Relaxed point defects in SbCsAl2Te2 (P-4m2)

Each is one defect in a periodic cell, named by the atoms that it adds and removes. Nearby atoms may have rearranged, and its site needn't be the most stable one. Unless it was free, the lattice is the bulk crystal's, which may come from another functional.

One Te vacancy (Al16Cs8Sb8Te15, charge +2), relaxed in r2SCAN+rVV10:
47
Lattice="-8.6165 -8.6165 0 8.6165 -8.6165 0 0 -8.6165 10.9621" pbc="T T T"
Sb 0.014 -8.635 0.021
Sb 4.286 -8.632 0.019
Sb 0.015 -4.295 0.02
Sb 4.284 -4.296 0.017
Al -0.62 -15.083 1.165
Al -3.695 -6.463 1.177
Al 0.09 -6.465 1.535
Al 4.228 -6.464 1.537
Al -4.292 -10.782 1.599
Al -0.013 -10.767 1.601
Al 4.325 -10.764 1.598
Al -0.016 -2.166 1.602
Te -2.237 -15.082 3.136
Te 2.159 -10.984 3.127
Te -2.152 -10.773 3.15
Te -6.46 -10.568 3.126
Te -2.058 -6.468 3.135
Te 2.159 -6.467 3.15
Te 6.461 -10.776 3.152
Cs 0.041 -21.511 5.499
Cs -4.335 -12.895 5.491
Cs 0.04 -8.653 5.498
Cs 4.282 -8.654 5.49
Cs -0.032 -17.228 5.551
Cs 4.353 -17.223 5.552
Cs -0.034 -12.932 5.553
Cs 4.353 -12.938 5.551
Te -2.148 -19.387 7.842
Te -6.455 -15.08 7.843
Te -2.147 -10.772 7.844
Te 2.157 -19.399 7.879
Te -2.179 -15.081 7.879
Te 2.157 -15.082 7.859
Te 6.49 -15.081 7.879
Te 2.156 -10.762 7.879
Al 2.147 -21.577 9.384
Al -2.2 -21.523 9.399
Al -2.124 -17.254 9.402
Al 6.419 -17.254 9.402
Al -6.466 -17.2 9.384
Al 2.147 -17.243 9.418
Al -2.124 -12.908 9.401
Al 2.146 -12.919 9.415
Sb -0.01 -21.482 10.932
Sb 4.305 -21.484 10.937
Sb -4.31 -17.292 10.941
Sb -0.006 -8.685 10.933

One Te vacancy (Al16Cs8Sb8Te15, charge -2), relaxed in r2SCAN+rVV10:
47
Lattice="-8.6165 -8.6165 0 8.6165 -8.6165 0 0 -8.6165 10.9621" pbc="T T T"
Sb 0.02 -17.11 0.045
Sb 0.023 -13.054 0.045
Sb -4.343 -8.478 0.072
Sb -4.343 -4.451 0.072
Al 0.003 -10.819 1.455
Al 4.308 -10.82 1.46
Al -4.308 -10.726 1.46
Al 0.004 -2.112 1.455
Al -0.036 -6.466 1.603
Al 4.355 -6.465 1.593
Al 0.468 -15.082 1.942
Al -4.81 -6.465 2
Te -2.148 -10.779 3.045
Te 6.468 -10.769 3.043
Te -2.143 -15.082 3.089
Te 2.155 -10.886 3.068
Te -6.46 -10.665 3.068
Te -2.154 -6.465 3.093
Te 2.165 -6.463 3.078
Cs -0.013 -17.191 5.417
Cs -0.014 -12.973 5.418
Cs 4.349 -12.959 5.421
Cs -4.307 -12.937 5.417
Cs -4.268 -8.59 5.421
Cs 0.006 -8.611 5.423
Cs 4.31 -8.61 5.417
Cs 0.007 -4.321 5.422
Te 2.157 -19.387 7.825
Te -6.458 -15.08 7.829
Te -2.166 -15.081 7.84
Te 2.16 -15.081 7.815
Te 6.465 -15.079 7.837
Te 2.156 -10.772 7.826
Te -2.154 -19.372 7.858
Te -2.15 -10.791 7.86
Al -2.102 -21.55 9.429
Al 2.154 -21.537 9.433
Al -6.463 -17.24 9.434
Al -2.222 -17.212 9.443
Al 2.15 -17.244 9.398
Al 6.513 -17.227 9.427
Al -2.222 -12.95 9.444
Al 2.149 -12.918 9.398
Sb -0.012 -17.216 10.942
Sb 4.318 -17.22 10.942
Sb -0.013 -12.949 10.943
Sb 4.317 -12.942 10.942

One Te vacancy (Al16Cs8Sb8Te15, charge +1, atomic moments summing to 0.3 μB), loosely relaxed in r2SCAN+rVV10:
47
Lattice="-8.6165 -8.6165 0 8.6165 -8.6165 0 0 -8.6165 10.9621" pbc="T T T"
Sb -4.29 -12.921 0.022
Sb 0.007 -12.89 0.021
Sb 0.01 -8.632 0.018
Sb 4.327 -8.622 0.026
Sb 0.012 -4.301 0.017
Sb 0.008 -0.039 0.022
Al -1.144 -15.082 0.907
Al -3.617 -6.463 1.125
Al 0.067 -6.466 1.541
Al -4.277 -10.787 1.594
Al -0.009 -10.77 1.588
Al 4.34 -10.758 1.594
Al 4.295 -6.463 1.578
Al -0.007 -2.162 1.587
Te 2.171 -10.95 3.124
Te -6.446 -10.597 3.125
Te -2.063 -6.467 3.15
Te 2.145 -6.464 3.131
Te -2.267 -15.088 3.245
Te -2.142 -10.763 3.158
Te 6.476 -10.787 3.157
Cs -0.024 -17.213 5.515
Cs -8.561 -12.897 5.513
Cs -4.357 -12.9 5.493
Cs -0.026 -12.948 5.517
Cs 0.055 -8.65 5.514
Cs 4.26 -8.646 5.493
Cs 4.362 -17.229 5.573
Cs 4.364 -12.934 5.573
Te -2.142 -19.379 7.808
Te -2.137 -10.782 7.808
Te 2.163 -19.397 7.895
Te -6.449 -15.081 7.854
Te -2.176 -15.08 7.877
Te 2.163 -15.084 7.871
Te 6.499 -15.082 7.89
Te 2.167 -10.766 7.896
Al 2.128 -21.578 9.414
Al -2.133 -21.509 9.415
Al -2.121 -17.267 9.379
Al 6.484 -17.269 9.418
Al -6.487 -17.2 9.415
Al 2.169 -17.243 9.442
Al -2.12 -12.894 9.379
Al 2.169 -12.922 9.44
Sb 4.319 -21.477 10.929
Sb -4.296 -17.299 10.93

One Sb vacancy (Al16Cs8Sb7Te16, charge +3), relaxed in r2SCAN+rVV10:
47
Lattice="-8.6165 -8.6165 0 8.6165 -8.6165 0 0 -8.6165 10.9621" pbc="T T T"
Sb -4.241 -8.616 0.123
Sb 4.225 -8.613 0.116
Al 0.002 -10.754 1.543
Al 0.003 -6.479 1.538
Al -4.277 -10.828 1.567
Al 4.279 -10.823 1.563
Al -4.275 -6.403 1.566
Al 4.279 -6.406 1.567
Al -0.001 -14.586 1.784
Al 0.001 -2.647 1.787
Te -2.132 -15.152 3.076
Te 2.134 -15.141 3.072
Te -2.138 -10.821 3.111
Te 2.144 -10.821 3.11
Te -6.48 -10.707 3.077
Te 6.485 -10.686 3.073
Te -2.134 -6.405 3.107
Te 2.141 -6.411 3.11
Cs -4.272 -8.616 5.397
Cs -0.002 -8.616 5.403
Cs 4.28 -8.616 5.416
Cs -4.305 -12.929 5.485
Cs 4.316 -12.92 5.478
Cs 0.006 -21.504 5.552
Cs 0.007 -17.234 5.554
Cs 0.007 -12.954 5.551
Te -2.197 -19.376 7.848
Te 2.205 -19.372 7.844
Te -2.207 -15.09 7.848
Te 2.213 -15.092 7.847
Te -6.537 -15.099 7.885
Te 6.53 -15.1 7.875
Te -2.076 -10.744 7.877
Te 2.075 -10.743 7.88
Al -5.98 -17.231 9.177
Al 5.953 -17.231 9.162
Al -2.222 -21.516 9.389
Al 2.203 -21.508 9.391
Al -2.151 -17.232 9.411
Al 2.128 -17.233 9.41
Al 2.204 -12.951 9.387
Al -2.22 -12.947 9.387
Sb -0.009 -21.466 10.836
Sb -0.006 -12.996 10.835
Sb 4.303 -21.539 10.958
Sb -0.007 -17.235 10.955
Sb 4.301 -12.925 10.959

One Sb vacancy (Al16Cs8Sb7Te16, charge -3), relaxed in r2SCAN+rVV10:
47
Lattice="-8.6165 -8.6165 0 8.6165 -8.6165 0 0 -8.6165 10.9621" pbc="T T T"
Sb -0.004 -8.608 -0.001
Sb -0.038 -13.173 0.089
Sb 0.019 -4.043 0.072
Al 0.354 -1.316 1.197
Al -0.314 -15.827 1.277
Al 0.023 -10.872 1.513
Al -4.292 -10.729 1.523
Al 4.418 -10.708 1.495
Al -4.42 -6.525 1.508
Al 4.286 -6.503 1.523
Al -0.023 -6.34 1.503
Te 2.036 -15.115 3.019
Te 6.614 -10.683 2.958
Te -2.227 -15.059 3.125
Te -6.4 -10.755 3.108
Te -2.12 -10.757 3.094
Te 2.204 -10.736 3.054
Te -2.194 -6.475 3.055
Te 2.119 -6.467 3.097
Cs 0.002 -17.241 5.446
Cs 4.315 -12.921 5.393
Cs 0.009 -4.294 5.448
Cs -4.316 -17.239 5.515
Cs 4.325 -17.22 5.517
Cs -0.003 -12.936 5.457
Cs -0.004 -8.621 5.527
Cs -4.304 -12.905 5.577
Te 6.454 -15.018 7.831
Te 2.155 -10.842 7.833
Te -2.143 -19.358 7.871
Te 2.114 -19.435 7.914
Te -2.137 -15.053 7.897
Te 2.144 -15.124 7.855
Te -2.111 -10.687 7.941
Te -6.535 -15.216 7.989
Al -2.132 -21.539 9.414
Al 2.104 -12.95 9.411
Al -2.11 -12.841 9.434
Al 2.092 -21.647 9.456
Al 2.243 -17.254 9.469
Al -2.253 -17.216 9.467
Al -7.204 -17.55 9.722
Al 7.204 -16.962 9.722
Sb 4.543 -17.205 10.848
Sb -4.544 -17.26 10.853
Sb -4.31 -12.931 10.958
Sb 4.298 -12.928 10.954

One Sb vacancy (Al16Cs8Sb7Te16, charge +1), relaxed in r2SCAN+rVV10:
47
Lattice="-8.6165 -8.6165 0 8.6165 -8.6165 0 0 -8.6165 10.9621" pbc="T T T"
Sb -4.376 -8.615 0.016
Sb 4.362 -8.614 0.031
Al 0.012 -15.331 1.342
Al 0.013 -1.9 1.346
Al -4.318 -10.774 1.536
Al 4.326 -10.778 1.543
Al -4.317 -6.456 1.537
Al 4.321 -6.452 1.545
Al 0.005 -10.82 1.562
Al 0.009 -6.409 1.558
Te -2.065 -15.152 2.99
Te 2.081 -15.129 2.996
Te -6.533 -10.715 2.999
Te 6.552 -10.696 2.994
Te -2.166 -10.796 3.102
Te 2.175 -10.787 3.107
Te -2.161 -6.439 3.097
Te 2.172 -6.448 3.112
Cs -0.013 -8.615 5.445
Cs -4.316 -17.23 5.498
Cs 0.001 -17.235 5.512
Cs -4.293 -12.944 5.475
Cs 0.003 -12.934 5.463
Cs 4.324 -12.905 5.475
Cs -4.304 -8.615 5.463
Cs 0.002 -4.297 5.466
Te 2.175 -19.396 7.846
Te 2.176 -15.064 7.843
Te -2.176 -19.396 7.858
Te -2.181 -15.062 7.859
Te -6.554 -15.15 7.959
Te 6.503 -15.143 7.964
Te -2.105 -10.703 7.963
Te 2.052 -10.701 7.961
Al -2.159 -21.539 9.43
Al 2.146 -21.538 9.417
Al -2.201 -17.23 9.404
Al 2.202 -17.23 9.395
Al -2.161 -12.921 9.432
Al 2.148 -12.927 9.42
Al -6.647 -17.232 9.581
Al 6.614 -17.231 9.569
Sb 0 -21.615 10.954
Sb 4.3 -21.539 10.957
Sb 0.006 -17.232 10.954
Sb 4.303 -12.924 10.958
Sb 0 -12.845 10.952

One Sb vacancy (Al16Cs8Sb7Te16, charge -1), relaxed in r2SCAN+rVV10:
47
Lattice="-8.6165 -8.6165 0 8.6165 -8.6165 0 0 -8.6165 10.9621" pbc="T T T"
Sb 0.005 -13.287 0.106
Sb 0.005 -3.944 0.106
Al 0.008 -10.913 1.495
Al -4.379 -10.715 1.498
Al 4.393 -10.724 1.497
Al -4.379 -6.512 1.499
Al 4.392 -6.503 1.497
Al 0.007 -6.318 1.495
Al 0.036 -15.789 1.599
Al 0.032 -1.441 1.599
Te -2.176 -10.76 3.03
Te 2.196 -10.751 3.032
Te -2.177 -6.472 3.03
Te 2.196 -6.484 3.033
Te -2.117 -15.109 3.121
Te 2.153 -15.09 3.147
Te -6.465 -10.758 3.144
Te 6.496 -10.741 3.124
Cs 0.005 -12.922 5.439
Cs -0.008 -8.617 5.355
Cs 0.006 -4.307 5.44
Cs -4.308 -17.232 5.53
Cs 4.312 -17.231 5.517
Cs -4.295 -12.937 5.477
Cs 4.32 -12.912 5.477
Cs -0.001 -17.234 5.606
Te -6.508 -15.095 7.833
Te 6.462 -15.071 7.817
Te -2.15 -10.773 7.817
Te 2.1 -10.751 7.837
Te -2.149 -19.405 7.93
Te 2.138 -19.413 7.918
Te -2.158 -15.055 7.931
Te 2.142 -15.052 7.915
Al 7.148 -17.231 9.331
Al 2.105 -21.603 9.448
Al -7.251 -17.228 9.359
Al 2.105 -12.863 9.447
Al -2.113 -21.603 9.453
Al -2.328 -17.231 9.478
Al 2.296 -17.231 9.468
Al -2.114 -12.858 9.454
Sb -4.719 -17.229 10.843
Sb 4.684 -17.229 10.845
Sb -0.006 -17.232 10.958
Sb -4.311 -12.926 10.958
Sb 4.306 -12.919 10.957

One Sb vacancy (Al16Cs8Sb7Te16, charge -2, atomic moments summing to 0.4 μB), relaxed in r2SCAN+rVV10:
47
Lattice="-8.6165 -8.6165 0 8.6165 -8.6165 0 0 -8.6165 10.9621" pbc="T T T"
Sb -0.002 -8.604 0
Sb -0.02 -13.231 0.091
Sb 0.013 -3.974 0.068
Al 0.182 -1.327 1.351
Al -0.078 -15.764 1.495
Al 0.014 -10.89 1.507
Al -4.335 -10.723 1.51
Al 4.408 -10.717 1.497
Al -4.383 -6.523 1.498
Al 4.349 -6.506 1.509
Al -0.008 -6.311 1.498
Te 2.202 -10.743 3.045
Te 6.59 -10.688 3.002
Te -2.181 -6.462 3.049
Te -2.171 -15.08 3.136
Te 2.11 -15.091 3.098
Te -2.15 -10.76 3.065
Te -6.458 -10.737 3.097
Te 2.161 -6.466 3.058
Cs 4.324 -12.903 5.438
Cs -0.001 -8.62 5.441
Cs -4.306 -17.242 5.524
Cs 0.002 -17.244 5.533
Cs 4.307 -17.224 5.502
Cs -8.601 -12.92 5.459
Cs -4.322 -12.925 5.527
Cs -0.001 -12.929 5.459
Te 6.456 -15.061 7.815
Te 2.117 -10.787 7.834
Te -2.142 -19.39 7.912
Te 2.125 -19.432 7.92
Te -6.543 -15.191 7.949
Te -2.149 -15.058 7.91
Te 2.146 -15.09 7.889
Te -2.147 -10.738 7.852
Al -2.131 -21.591 9.428
Al -2.117 -12.851 9.432
Al 2.11 -12.899 9.416
Al 2.102 -21.636 9.452
Al -2.285 -17.224 9.485
Al 2.269 -17.246 9.475
Al 7.141 -17.162 9.492
Al -7.256 -17.412 9.603
Sb -4.621 -17.252 10.847
Sb 4.605 -17.222 10.845
Sb -4.307 -12.929 10.958
Sb 4.3 -12.928 10.955

One Sb vacancy (Al16Cs8Sb7Te16, charge -4, atomic moments summing to 0.4 μB), relaxed in r2SCAN+rVV10:
47
Lattice="-8.6165 -8.6165 0 8.6165 -8.6165 0 0 -8.6165 10.9621" pbc="T T T"
Sb -0.012 -13.125 0.064
Sb -0.004 -4.107 0.08
Al 0.171 -1.338 1.079
Al -0.16 -15.811 1.155
Al 0.005 -10.863 1.508
Al -4.339 -10.719 1.524
Al 4.372 -10.709 1.52
Al -4.384 -6.508 1.518
Al 4.323 -6.511 1.525
Al -0.014 -6.382 1.5
Te 2.094 -15.105 3.041
Te 6.517 -10.722 3.026
Te -2.163 -15.067 3.078
Te -6.456 -10.756 3.075
Te -2.142 -10.747 3.083
Te 2.159 -10.747 3.078
Te -2.169 -6.482 3.073
Te 2.131 -6.484 3.088
Cs 0 -17.237 5.392
Cs 4.323 -12.928 5.446
Cs 0.001 -4.287 5.45
Cs -4.319 -17.238 5.512
Cs 4.331 -17.232 5.517
Cs -4.302 -12.909 5.514
Cs 0.001 -12.929 5.466
Cs -0.001 -8.615 5.606
Te -2.14 -19.368 7.871
Te 2.126 -19.378 7.88
Te -6.486 -15.102 7.908
Te -2.139 -15.087 7.876
Te 2.145 -15.104 7.865
Te 6.468 -15.057 7.876
Te -2.118 -10.75 7.921
Te 2.153 -10.803 7.875
Al -2.128 -21.564 9.413
Al 2.105 -21.59 9.415
Al -2.114 -12.884 9.423
Al 2.094 -12.922 9.42
Al -2.252 -17.229 9.467
Al 2.243 -17.236 9.476
Al -7.218 -17.416 9.833
Al 7.265 -17.115 9.873
Sb -4.531 -17.234 10.856
Sb 4.531 -17.22 10.855
Sb 4.301 -21.536 10.957
Sb -0.009 -17.241 10.952
Sb 4.296 -12.925 10.958

One Al vacancy (Al15Cs8Sb8Te16, charge -3), relaxed in r2SCAN+rVV10:
47
Lattice="-8.6165 -8.6165 0 8.6165 -8.6165 0 0 -8.6165 10.9621" pbc="T T T"
Sb 0.002 -16.982 0.212
Sb 0.001 -13.175 0.213
Al 0.001 -10.845 1.423
Al 0.002 -2.079 1.423
Al -4.309 -10.768 1.488
Al 4.306 -10.768 1.488
Al -0.002 -6.46 1.519
Al -4.347 -6.461 1.629
Al 4.337 -6.461 1.631
Te 6.467 -10.815 3.048
Te -6.462 -10.816 3.052
Te -2.149 -10.725 3.051
Te 2.152 -10.723 3.053
Te -2.099 -6.463 3.078
Te 2.094 -6.463 3.084
Te -2.333 -15.076 3.241
Te 2.327 -15.076 3.243
Cs -0.003 -17.171 5.275
Cs -0.003 -12.989 5.274
Cs -0.002 -21.53 5.48
Cs -4.348 -12.908 5.488
Cs 4.355 -12.896 5.482
Cs -4.259 -8.646 5.484
Cs -0.002 -8.627 5.48
Cs 4.266 -8.634 5.49
Te 2.132 -19.379 7.846
Te -2.144 -15.077 7.831
Te 2.149 -15.076 7.822
Te 2.127 -10.777 7.846
Te -2.134 -19.379 7.852
Te -6.477 -15.079 7.866
Te 6.472 -15.079 7.868
Te -2.133 -10.775 7.853
Al -2.179 -17.226 9.402
Al 2.167 -17.224 9.397
Al -2.182 -12.929 9.403
Al 2.17 -12.931 9.399
Al -2.011 -21.532 9.489
Al 2.001 -21.53 9.484
Al -6.613 -17.243 9.484
Al 6.604 -17.24 9.491
Sb -4.344 -17.198 10.936
Sb -0.003 -17.229 10.924
Sb 4.333 -17.197 10.938
Sb -4.347 -12.955 10.938
Sb 4.337 -12.955 10.94
Sb -0.004 -12.925 10.92

One Al vacancy (Al15Cs8Sb8Te16, charge -2, atomic moments summing to 0.5 μB), relaxed in r2SCAN+rVV10:
47
Lattice="-8.6165 -8.6165 0 8.6165 -8.6165 0 0 -8.6165 10.9621" pbc="T T T"
Sb 0.001 -16.939 0.155
Sb 0.002 -13.219 0.155
Al 0.003 -10.903 1.495
Al -4.313 -10.768 1.479
Al 4.304 -10.766 1.48
Al -0.002 -6.459 1.536
Al 0.004 -2.022 1.495
Al -4.337 -6.461 1.62
Al 4.325 -6.461 1.623
Te -2.265 -15.08 3.148
Te -6.453 -10.794 3.07
Te -2.161 -10.753 3.06
Te 6.457 -10.788 3.06
Te 2.163 -10.748 3.07
Te -2.108 -6.464 3.089
Te 2.101 -6.464 3.092
Te 2.263 -15.076 3.154
Cs -0.003 -17.164 5.314
Cs -0.003 -12.994 5.314
Cs -0.003 -21.525 5.475
Cs -4.311 -17.228 5.482
Cs -4.31 -12.929 5.483
Cs 4.322 -12.918 5.474
Cs -4.293 -8.623 5.473
Cs -0.004 -8.631 5.474
Te -6.462 -15.078 7.832
Te 2.135 -15.077 7.843
Te 6.46 -15.078 7.839
Te -2.124 -19.399 7.87
Te 2.122 -19.395 7.857
Te -2.127 -15.078 7.857
Te -2.123 -10.757 7.871
Te 2.121 -10.76 7.86
Al -2.166 -17.24 9.411
Al 2.153 -17.238 9.403
Al -2.17 -12.916 9.412
Al 2.157 -12.918 9.404
Al -2.065 -21.566 9.468
Al 2.053 -21.563 9.457
Al -6.562 -17.208 9.458
Al 6.55 -17.206 9.468
Sb -4.327 -17.196 10.94
Sb 4.313 -17.195 10.941
Sb -4.331 -12.955 10.943
Sb 4.317 -12.957 10.945
Sb -0.002 -17.276 10.959
Sb -0.002 -12.878 10.954

One interstitial Te atom (Al16Cs8Sb8Te17, charge -2), loosely relaxed in r2SCAN+rVV10:
49
Lattice="-8.6165 -8.6165 0 8.6165 -8.6165 0 0 -8.6165 10.9621" pbc="T T T"
Sb -0.08 -8.617 0.005
Sb 0.045 -13.041 0.073
Sb 0.049 -4.191 0.073
Sb -4.488 -8.623 0.161
Al 0.036 -10.791 1.529
Al 4.263 -10.767 1.536
Al 4.271 -6.471 1.541
Al 0.034 -6.442 1.53
Al -0.095 -1.911 1.532
Al -0.049 -15.316 1.558
Al -4.214 -10.899 1.604
Al -4.225 -6.345 1.6
Te 1.282 -17.258 2.679
Te -2.235 -15.078 3.104
Te -2.047 -10.799 3.113
Te 6.366 -10.773 3.107
Te 2.132 -10.57 3.094
Te 2.132 -6.673 3.093
Te -2.057 -6.434 3.108
Te 2.536 -14.276 3.214
Te -6.055 -11.598 3.217
Cs -4.502 -8.624 5.159
Cs 0.013 -21.484 5.466
Cs -4.314 -17.231 5.528
Cs 0.015 -12.982 5.471
Cs -0.029 -8.618 5.502
Cs 4.417 -12.7 5.632
Cs -4.182 -13.167 5.654
Cs -0.212 -17.235 5.802
Te 6.368 -15.038 7.65
Te -2.237 -10.808 7.66
Te 2.148 -19.404 7.87
Te -6.483 -15.097 7.877
Te 2.153 -15.064 7.864
Te 2.118 -10.749 7.883
Te -2.154 -19.387 8.012
Te -2.159 -15.078 8.012
Al 6.171 -17.229 9.113
Al -2.08 -21.654 9.414
Al 2.159 -21.564 9.442
Al 2.049 -17.232 9.412
Al 2.163 -12.906 9.44
Al -2.079 -12.817 9.418
Al -6.645 -17.229 9.492
Al -2.322 -17.233 9.575
Sb 8.21 -17.219 10.632
Sb 4.213 -17.234 10.915
Sb 4.375 -12.971 10.906
Sb -4.244 -12.886 10.905

One interstitial Te atom (Al16Cs8Sb8Te17, charge -1, atomic moments summing to 0.5 μB), loosely relaxed in r2SCAN+rVV10:
49
Lattice="-8.6165 -8.6165 0 8.6165 -8.6165 0 0 -8.6165 10.9621" pbc="T T T"
Sb -0.074 -8.619 0.003
Sb 0.002 -13.034 0.051
Sb -4.466 -8.622 0.141
Sb 0.003 -4.201 0.051
Al 0.001 -10.8 1.521
Al 4.318 -10.75 1.531
Al 4.329 -6.488 1.534
Al 0 -6.436 1.52
Al 0.032 -15.277 1.61
Al -4.225 -10.9 1.554
Al -4.231 -6.346 1.553
Al 0.004 -1.958 1.597
Te 1.436 -17.265 2.851
Te 2.347 -14.225 3.028
Te -6.253 -11.658 3.024
Te -2.183 -15.091 3.125
Te -2.1 -10.792 3.125
Te 6.418 -10.759 3.124
Te 2.151 -10.581 3.079
Te 2.153 -6.657 3.076
Te -2.103 -6.438 3.124
Cs -4.43 -8.621 5.293
Cs -0.024 -21.487 5.529
Cs -4.317 -17.232 5.525
Cs -0.024 -12.969 5.532
Cs -0.01 -8.618 5.498
Cs -4.241 -13.085 5.589
Cs 4.365 -12.769 5.58
Cs -0.255 -17.231 5.854
Te 6.386 -15.067 7.684
Te -2.22 -10.781 7.687
Te 2.141 -19.398 7.872
Te -6.485 -15.087 7.879
Te 2.145 -15.068 7.871
Te 2.126 -10.763 7.878
Te -2.217 -19.394 7.975
Te -2.218 -15.067 7.982
Al 6.278 -17.23 9.189
Al -2.1 -21.634 9.387
Al 2.139 -21.552 9.449
Al 2.075 -17.232 9.42
Al 2.142 -12.914 9.449
Al -2.103 -12.829 9.394
Al -6.595 -17.233 9.459
Al -2.305 -17.233 9.544
Sb 8.34 -17.227 10.736
Sb 4.259 -17.234 10.91
Sb 4.372 -12.992 10.894
Sb -4.251 -12.868 10.897

One interstitial Sb atom (Al16Cs8Sb9Te16, charge +1), loosely relaxed in r2SCAN+rVV10:
49
Lattice="-8.6165 -8.6165 0 8.6165 -8.6165 0 0 -8.6165 10.9621" pbc="T T T"
Sb -4.293 -12.913 0.002
Sb 0.023 -8.66 0.007
Sb -4.395 -8.51 0.031
Sb 0.095 -13.036 0.079
Al -0.311 -15.364 1.27
Al -0.121 -2.205 1.317
Al -4.155 -10.712 1.447
Al 0.072 -6.482 1.508
Al 4.265 -6.429 1.54
Al -4.031 -6.336 1.495
Al 0.057 -10.822 1.564
Al 4.357 -10.707 1.563
Te -6.489 -10.662 2.882
Te -2.211 -14.999 3.067
Te -2.11 -10.728 3.102
Te 2.21 -10.685 3.126
Te 6.555 -10.655 3.088
Te -1.982 -6.391 3.112
Te 2.156 -6.31 3.107
Sb 0.982 -16.624 3.235
Te 2.7 -14.512 3.254
Cs 4.314 -17.18 5.436
Cs -4.317 -12.903 5.433
Cs 0.024 -21.409 5.535
Cs -4.28 -17.184 5.459
Cs 0.038 -13.008 5.476
Cs 0.051 -8.576 5.462
Cs 4.552 -12.709 5.644
Cs -0.197 -17.336 6.319
Te -2.177 -10.799 7.649
Te -6.45 -15.033 7.832
Te 6.49 -15.043 7.805
Te 2.159 -10.755 7.802
Te 2.254 -19.411 7.915
Te 2.256 -15.059 7.861
Te -2.29 -15.036 7.916
Te -2.26 -19.416 8.101
Al 6.293 -17.28 9.181
Al -6.479 -17.209 9.323
Al -2.136 -12.833 9.331
Al 2.177 -17.218 9.432
Al 2.209 -12.885 9.369
Al -2.088 -21.624 9.516
Al 2.216 -21.565 9.453
Al -2.209 -17.17 9.533
Sb -0.16 -8.774 10.602
Sb 0.028 -13.002 10.846
Sb -4.209 -12.823 10.937
Sb 4.314 -17.197 10.954

One interstitial Sb atom (Al16Cs8Sb9Te16, charge +3), loosely relaxed in r2SCAN+rVV10:
49
Lattice="-8.6165 -8.6165 0 8.6165 -8.6165 0 0 -8.6165 10.9621" pbc="T T T"
Sb -4.263 -12.887 0.024
Sb 4.359 -12.877 0.027
Sb -4.243 -8.58 0.106
Sb 4.306 -8.581 0.105
Al 0.022 -14.731 1.23
Al 0.03 -2.443 1.321
Al -4.178 -10.756 1.565
Al 4.29 -10.752 1.575
Al 0.04 -10.707 1.56
Al 0.038 -6.453 1.557
Al -4.18 -6.4 1.557
Al 4.274 -6.404 1.562
Sb 0.097 -17.167 2.804
Te -2.015 -14.895 2.99
Te 2.104 -14.866 2.978
Te -6.496 -10.87 3.015
Te 6.594 -10.85 3.039
Te 2.174 -10.792 3.146
Te 2.168 -6.357 3.147
Te -2.081 -10.78 3.161
Te -2.084 -6.359 3.156
Cs -4.272 -17.179 5.395
Cs -4.259 -8.565 5.386
Cs -4.255 -12.889 5.524
Cs 4.348 -12.894 5.524
Cs 0.058 -8.575 5.481
Cs 0.057 -12.908 5.648
Cs 0.052 -21.48 5.657
Cs 0.022 -17.195 6.162
Te -2.277 -19.319 7.867
Te 2.356 -19.324 7.873
Te -6.417 -15.076 7.895
Te 2.353 -15.057 7.881
Te 6.53 -15.08 7.89
Te -2.262 -15.049 7.877
Te -2.082 -10.697 7.87
Te 2.182 -10.7 7.89
Al -2.201 -21.497 9.349
Al 2.285 -21.497 9.361
Al -6.284 -17.197 9.429
Al 6.328 -17.204 9.414
Al -2.191 -12.873 9.36
Al 2.271 -12.884 9.37
Al -2.16 -17.189 9.458
Al 2.218 -17.193 9.458
Sb 0.04 -21.264 10.708
Sb 0.038 -13.099 10.741
Sb 0.027 -8.597 10.864
Sb 0.032 -17.197 10.958

One interstitial Sb atom (Al16Cs8Sb9Te16, charge -1), loosely relaxed in r2SCAN+rVV10:
49
Lattice="-8.6165 -8.6165 0 8.6165 -8.6165 0 0 -8.6165 10.9621" pbc="T T T"
Al -0.058 -14.961 1.493
Al 4.323 -10.657 1.465
Al -4.311 -10.59 1.493
Al -0.014 -10.65 1.457
Al -4.26 -6.35 1.498
Al 0.004 -1.968 1.485
Al 0.143 -6.268 1.622
Al 4.164 -6.283 1.629
Te 2.146 -7.654 2.803
Te 2.148 -15.097 3.025
Te 2.155 -11.112 2.964
Te -2.131 -10.654 3.047
Te 6.452 -10.663 3.046
Te -2.19 -14.957 3.094
Te -6.479 -13.144 3.056
Sb -6.463 -10.271 3.055
Te -2.12 -6.337 3.089
Cs 4.303 -12.853 5.436
Cs 0.017 -12.841 5.44
Cs -4.239 -17.191 5.512
Cs -0.038 -17.129 5.502
Cs 4.354 -17.109 5.49
Cs -0.064 -8.516 5.549
Cs -4.129 -12.725 5.633
Cs -0.167 -21.4 5.682
Te -2.19 -19.272 7.823
Te 2.166 -19.261 7.846
Te -6.44 -14.956 7.789
Te -2.119 -14.964 7.789
Te 2.155 -14.959 7.834
Te 6.423 -14.97 7.801
Te -2.093 -10.678 7.829
Te 2.163 -10.648 7.822
Al -2.136 -17.114 9.346
Al 6.427 -17.122 9.349
Al -2.197 -21.443 9.369
Al 2.149 -21.434 9.378
Al -6.465 -17.096 9.375
Al 2.146 -17.111 9.426
Al -2.139 -12.834 9.369
Al 2.141 -12.799 9.395
Sb -0.042 -25.696 10.865
Sb -4.315 -21.417 10.937
Sb -0.032 -21.433 10.887
Sb 4.323 -21.436 10.898
Sb -4.276 -17.089 10.872
Sb -0.038 -17.056 10.927
Sb 4.335 -17.063 10.932
Sb -0.016 -12.791 10.929
